Relaxed structures: GaAs/In0.5Ga0.5As on In0.1875Ga0.8125As(001)

Each layer is strained to the substrate's lattice, and an alloy is one quasirandom cell.

Bulk GaAs, strained in its (001) plane (GaAs), relaxed in r2SCAN+rVV10:
{"group": "I-4m2", "cell": {"a": 4.054, "c": 5.575}, "sites": [["As", "2d", 0, 0.5, 0.75], ["Ga", "2a", 0, 0, 0]]}

Bulk In0.5Ga0.5As, strained in its (001) plane (16 As, 8 Ga and 8 In atoms), relaxed in r2SCAN+rVV10:
32
Lattice="8.1077 0 0 0 8.1077 0 0 0 12.0016" pbc="T T T"
Ga 4.085 4.085 0.695
Ga 8.069 4.093 0.684
Ga 4.093 8.07 0.704
In 8.072 8.074 0.699
As 2.022 4.056 2.018
As 2.135 0.004 2.132
As 6.077 4.154 2.136
As 5.974 8.004 2.251
In 2.071 2.069 3.697
In 6.043 2.062 3.703
In 2.063 6.044 3.691
Ga 6.04 6.04 3.694
As 8.001 6.079 5.126
As 0.006 2.021 5.25
As 4.158 5.977 5.251
As 4.055 2.134 5.375
Ga 4.095 4.095 6.808
In 8.073 4.091 6.798
In 4.09 8.072 6.811
In 8.065 8.064 6.805
As 2.131 4.16 8.249
As 5.981 4.057 8.365
As 2.022 8 8.369
As 6.078 0.005 8.484
In 2.06 2.063 9.802
Ga 6.042 2.066 9.818
Ga 2.064 6.041 9.796
Ga 6.05 6.049 9.806
As 0.003 5.979 11.143
As 8.004 2.132 11.252
As 4.058 6.076 11.251
As 4.155 2.024 11.36

A superlattice of the two layers (48 As, 36 Ga and 12 In atoms), relaxed in r2SCAN:
96
Lattice="8.1077 0 0 0 8.1077 0 0 0 34.7273" pbc="T T T"
Ga 4.07 4.07 0.695
Ga 8.091 4.071 0.657
Ga 4.071 8.088 0.661
Ga 8.092 8.09 0.651
As 2.025 8.083 2.038
As 2.018 4.075 2.051
As 6.089 4.056 2.086
As 6.084 8.104 2.073
Ga 2.024 2.024 3.423
Ga 6.084 2.024 3.467
Ga 2.024 6.082 3.466
Ga 6.084 6.082 3.472
As 0.01 2.025 4.846
As 4.044 2.025 4.841
As 0.002 6.082 4.862
As 4.053 6.081 4.857
Ga 0.003 0.003 6.247
Ga 4.051 0.002 6.245
Ga 0.003 4.05 6.247
Ga 4.051 4.051 6.245
As 2.026 0.001 7.639
As 6.083 0.002 7.636
As 2.027 4.053 7.643
As 6.081 4.051 7.639
Ga 2.026 2.024 9.032
Ga 6.082 2.024 9.032
Ga 2.025 6.083 9.032
Ga 6.082 6.083 9.032
As 0.001 2.025 10.429
As 4.053 2.02 10.419
As 0.002 6.083 10.433
As 4.052 6.088 10.423
Ga 0.003 0.003 11.831
Ga 4.051 0.003 11.828
Ga 0.003 4.051 11.824
Ga 4.051 4.051 11.796
As 2.028 0.008 13.236
As 6.079 0.003 13.221
As 2.045 4.044 13.207
As 6.064 4.053 13.191
Ga 2.041 2.039 14.64
Ga 6.065 2.042 14.601
Ga 2.042 6.066 14.6
Ga 6.067 6.068 14.593
As 4.075 2.021 16.05
As 8.086 2.104 15.984
As 8.104 6.009 15.95
As 4.058 6.082 16.015
Ga 4.067 4.068 17.428
Ga 8.085 4.073 17.427
Ga 4.074 8.088 17.447
In 8.084 8.095 17.5
As 2.024 4.057 18.779
As 2.147 0.005 18.915
As 6.073 4.129 18.862
As 5.956 8.019 18.999
Ga 6.032 6.031 20.417
In 2.077 2.077 20.463
In 6.04 2.064 20.465
In 2.063 6.04 20.458
As 7.987 6.075 21.869
As 0.006 2.02 22.007
As 4.166 5.973 22
As 4.058 2.138 22.139
In 8.071 4.092 23.55
Ga 4.099 4.099 23.565
In 4.091 8.069 23.56
In 8.06 8.058 23.555
As 2.132 4.162 25
As 5.981 4.06 25.119
As 2.022 7.997 25.119
As 6.076 0.006 25.237
Ga 2.068 6.04 26.549
In 2.063 2.063 26.552
Ga 6.039 2.07 26.57
Ga 6.049 6.05 26.558
As 0.003 5.972 27.885
As 8.003 2.143 27.997
As 4.061 6.075 28.008
As 4.157 2.028 28.12
Ga 8.068 4.097 29.443
In 8.073 8.074 29.419
Ga 4.088 4.089 29.464
Ga 4.099 8.068 29.463
As 2.019 4.061 30.78
As 2.119 0.002 30.859
As 6.083 4.169 30.912
As 6.001 7.994 30.991
In 6.067 2.048 32.435
In 2.045 2.054 32.431
In 2.041 6.062 32.435
Ga 6.064 6.061 32.477
As 0.002 2.029 34.032
As 4.135 6.06 33.986
As 8.024 6.078 33.953
As 4.055 2.042 34.067
